Relaxed surfaces of Al2Ge2O7 (C2/c)

Miller indices refer to the conventional cell with roughly a = 7.2 Å, b = 7.7 Å, c = 9.7 Å, beta = 110.5°. A slab's termination, or an adsorbate's site, needn't be the most stable one. Unless it was free, the lattice is the bulk crystal's, which may come from another functional.

A (11-1) slab (12 Al, 12 Ge and 42 O atoms), relaxed in r2SCAN:
66
Lattice="5.2724 0 0 2.5505 9.5095 0 0 0 28.3322" pbc="T T F"
O 5.652 6.97 6.995
O 3.338 9.262 7.026
O 4.291 2.209 7.199
O 2.333 4.701 7.384
Al 4.51 8.136 7.591
Al 3.653 3.666 7.922
Ge 5.208 0.959 8.011
Ge 6.341 5.714 8.025
O 4.968 4.733 8.634
O 1.342 1.783 8.698
O 4.194 0.196 9.23
O 4.282 7.771 9.22
O 6.93 6.473 9.503
O 3.385 3.222 9.663
Ge 1.901 2.42 10.2
Ge 3.107 7.07 10.232
Al 4.613 4.237 10.521
O 6.177 3.603 10.902
Al 3.953 0.028 10.983
O 3.925 5.787 11.119
O 2.394 1.092 11.247
O 2.695 8.383 11.325
O 5.053 1.126 11.991
O 5.399 8.406 11.973
O 3.891 3.689 12.248
Al 3.85 9.482 12.22
O 1.699 6.02 12.547
Al 3.254 5.286 12.839
Ge 4.661 2.393 13.171
Ge 5.903 7.199 13.168
O 4.444 6.36 13.728
O 0.923 2.981 13.761
O 3.756 9.297 13.948
O 3.655 1.737 14.385
O 2.967 4.675 14.604
O 6.488 8.053 14.571
Ge 1.508 3.835 15.164
Ge 2.75 8.642 15.161
Al 4.157 5.748 15.493
O 5.712 5.014 15.786
Al 3.561 1.552 16.113
O 3.52 7.345 16.084
O 5.08 0.398 16.341
O 2.012 2.628 16.359
O 4.716 2.651 17.007
O 2.466 0.433 17.085
O 3.486 5.247 17.213
Al 0.907 1.496 17.349
O 6.506 7.431 17.43
Al 2.798 6.797 17.811
Ge 4.304 3.964 18.1
Ge 5.51 8.614 18.132
O 4.026 7.812 18.669
O 5.754 4.561 18.829
O 0.666 1.329 19.102
O 3.129 3.263 19.112
O 6.069 9.251 19.634
O 2.443 6.301 19.698
Ge 4.925 0.565 20.321
Ge 6.342 5.32 20.307
Al 3.758 7.368 20.411
Al 2.9 2.898 20.742
O 5.077 6.334 20.948
O 3.119 8.825 21.133
O 4.073 1.773 21.306
O 1.759 4.064 21.337

A (110) slab (12 Al, 12 Ge and 42 O atoms), relaxed in r2SCAN:
66
Lattice="5.2724 0 0 -2.3098 9.4373 0 0 0 29.2943" pbc="T T F"
O -0.59 5.55 7.079
O 4.421 2.557 7.773
Ge -0.149 4.094 7.87
O 1.566 4.053 8.17
Al -1.164 6.506 8.438
O 2.504 7.068 8.411
O 2.961 0.129 9.106
O 0.128 0.127 9.153
Al 4.222 1.496 9.189
O 4.021 4.842 9.477
Ge 1.694 8.158 9.493
O 0.069 6.989 9.624
Ge 2.373 4.014 9.733
O 2.755 2.328 10.007
Al 1.521 0.84 10.051
O 0.177 2.209 10.438
O 1.497 4.923 10.865
Al -0.106 5.63 10.92
O 2.061 7.938 11.21
O 1.627 0 11.568
O -0.886 4.246 12.041
Ge -0.171 2.616 12.129
Ge -1.724 8.196 12.103
O -0.919 6.611 12.203
O 4.099 1.422 12.816
O 1.36 2.838 12.931
Al 3.68 5.259 13.393
O 2.098 5.975 13.555
O 3.135 8.654 13.76
Al 3.96 0.333 14.172
O 0.55 8.308 14.361
O 3.4 3.767 14.547
Ge 1.923 2.793 14.578
O -0.438 5.67 14.747
Ge 1.04 6.644 14.716
O 2.412 1.129 14.934
Al -0.997 9.104 15.122
O -0.172 0.783 15.534
O 0.865 3.463 15.739
Al -0.717 4.179 15.902
O 1.602 6.599 16.363
O -1.137 8.015 16.478
O 3.882 2.827 17.092
Ge 4.687 1.241 17.192
Ge 3.134 6.821 17.165
O 3.849 5.192 17.253
O 3.646 0 17.727
O 0.901 1.499 18.084
Al 3.068 3.807 18.374
O 1.466 4.515 18.43
O 2.786 7.229 18.856
Al 1.441 8.598 19.244
O 0.208 7.109 19.288
Ge 0.59 5.423 19.561
O 2.893 2.448 19.67
Ge 1.269 1.28 19.802
O -1.058 4.595 19.818
Al -1.259 7.942 20.106
O 2.835 9.311 20.141
O 0.001 9.309 20.189
O 0.459 2.369 20.884
Al 4.127 2.931 20.857
O 1.397 5.385 21.124
Ge 3.112 5.343 21.424
O -1.459 6.88 21.521
O 3.553 3.887 22.216

A (11-2) slab (12 Al, 12 Ge and 42 O atoms), relaxed in r2SCAN with the first 24 atoms held:
66
Lattice="5.2724 0 0 2.1384 12.1267 0 0 0 25.5865" pbc="T T F"
O 4.641 4.644 10.737
O 5.08 2.303 10.905
Ge 4.235 6.301 11.202
Al 0.903 3.69 11.358
O 5.771 7.081 11.475
O 2.459 2.595 11.594
O 2.568 8.944 11.561
O 3.106 11.998 11.844
Al 3.735 10.288 11.965
Ge 6.369 8.434 12.398
O 5.311 9.768 12.481
O 3.211 6.24 12.563
O 0.825 4.182 13.023
O 3.998 0.654 13.105
Ge 2.94 1.987 13.188
Al 0.302 0.134 13.622
O 3.069 10.551 13.743
O 1.468 1.477 14.026
O 1.577 7.827 13.992
O 3.538 3.34 14.112
Al 3.133 6.732 14.229
Ge 5.073 4.12 14.385
O 4.229 8.118 14.682
O 4.668 5.777 14.849
O 5.194 0.549 6.806
O 0.954 3.278 7.399
O 2.908 5.346 7.525
O 4.598 11.154 7.685
Ge 5.197 1.96 7.833
O 3.593 8.312 7.824
Al 2.907 11.509 7.815
Al 3.931 6.63 8.082
Ge 1.458 4.778 8.228
O 5.547 6.02 8.281
O 3.78 2.489 8.649
O 1.878 10.221 8.742
O 0.832 0.723 9.087
Ge 5.471 10.789 9.112
Al 3.076 8.778 9.413
O 1.925 4.187 9.897
O 3.387 7.01 9.856
O 4.279 9.934 10.114
Al 3.523 3.26 10.223
O 5.831 12.04 10.304
Ge 5.243 0.624 10.619
Ge 4.066 9.798 14.967
O 5.617 10.509 15.283
Al 5.785 7.161 15.363
O 5.029 0.488 15.472
O 0.649 3.412 15.73
O 2.112 6.235 15.689
Al 0.96 1.644 16.174
O 3.204 9.698 16.499
Ge 5.976 11.759 16.475
O 2.159 0.201 16.844
O 5.528 7.933 16.938
O 3.762 4.402 17.305
Ge 2.578 5.644 17.358
Al 5.377 3.791 17.504
O 0.444 2.11 17.763
Ge 4.111 8.461 17.754
Al 3.267 11.039 17.771
O 6.85 11.394 17.901
O 1.128 5.076 18.061
O 3.082 7.143 18.188
O 4.114 9.873 18.781

A (111) slab (12 Al, 12 Ge and 42 O atoms), relaxed in r2SCAN with the first 26 atoms held:
66
Lattice="5.2724 0 0 -1.8978 11.9563 0 0 0 27.7341" pbc="T T F"
O 3.392 3.457 11.385
O 2.1 5.884 11.401
O 0.863 2.663 12.332
O -0.429 5.09 12.348
Ge 4.648 0.026 12.719
Ge 1.042 5.992 12.733
O 3.182 8.297 12.721
Al 4.559 3.249 12.772
O 1.726 10.626 12.852
O 0.561 7.656 13.108
O 3.893 1.526 13.286
O -0.987 11.824 13.53
Al 1.647 9.048 13.577
O 1.64 5.271 14.204
Al -0.994 8.047 14.157
O 3.93 3.612 14.448
O 0.091 9.438 14.626
O 4.199 6.468 14.882
Al 3.264 1.89 14.962
Ge 3.175 5.112 15.015
O 2.743 8.797 15.014
Ge -0.389 11.103 15.001
O 2.98 0.048 15.386
O 1.688 2.475 15.402
O 4.431 1.681 16.349
O -1.447 11.21 16.333
O 2.294 9.415 7.307
Al -1.511 9.981 7.907
O -0.273 8.851 8.091
O 4.026 1.919 8.731
Ge 1.254 9.339 8.71
O -1.658 11.48 8.752
O 0.946 11.049 9.156
O 4.086 4.872 9.281
Ge 4.704 3.324 9.375
Al 4.015 0.361 9.554
O 1.146 3.171 9.598
O 2.127 8.675 10.048
Al -0.558 11.476 10.224
O -0.806 7.102 10.551
O 2.449 0.887 10.659
Al 3.741 5.559 10.914
O -0.689 9.909 10.926
O 5.083 0.323 11.02
Ge 1.933 2.521 11.039
Ge 3.616 8.493 11.012
Ge 0.618 2.617 16.695
O 2.74 4.815 16.714
Ge 2.309 8.601 16.722
O 1.341 7.186 16.808
Al 2.185 11.536 16.82
O 0.101 4.252 17.075
O 1.459 9.992 17.183
Al 1.211 5.618 17.51
O 3.798 8.42 17.686
O 1.404 1.967 18.136
Al 3.808 4.777 18.18
Ge 3.119 1.814 18.359
O 3.737 0.266 18.453
O -0.294 6.046 18.578
O 3.797 3.219 19.003
O 2.31 5.614 18.982
Ge -0.601 7.756 19.024
O 0.925 8.244 19.643
Al 2.164 7.114 19.827
O 3.631 7.679 20.427
